Relaxed crystal structures

SmPtSb (F-43m), relaxed in PBE:
{"group": "F-43m", "cell": {"a": 6.704}, "sites": [["Sm", "4a", 0, 0, 0], ["Pt", "4c", 0.25, 0.25, 0.25], ["Sb", "4b", 0.5, 0.5, 0.5]]}

NdPtSb (F-43m), relaxed in PBE:
{"group": "F-43m", "cell": {"a": 6.764}, "sites": [["Nd", "4a", 0, 0, 0], ["Pt", "4c", 0.25, 0.25, 0.25], ["Sb", "4b", 0.5, 0.5, 0.5]]}

BaPtTe (F-43m), relaxed in PBE:
{"group": "F-43m", "cell": {"a": 7.164}, "sites": [["Ba", "4a", 0, 0, 0], ["Pt", "4c", 0.25, 0.25, 0.25], ["Te", "4b", 0.5, 0.5, 0.5]]}

CaPtTe (F-43m), relaxed in PBE:
{"group": "F-43m", "cell": {"a": 6.685}, "sites": [["Ca", "4a", 0, 0, 0], ["Pt", "4c", 0.25, 0.25, 0.25], ["Te", "4b", 0.5, 0.5, 0.5]]}
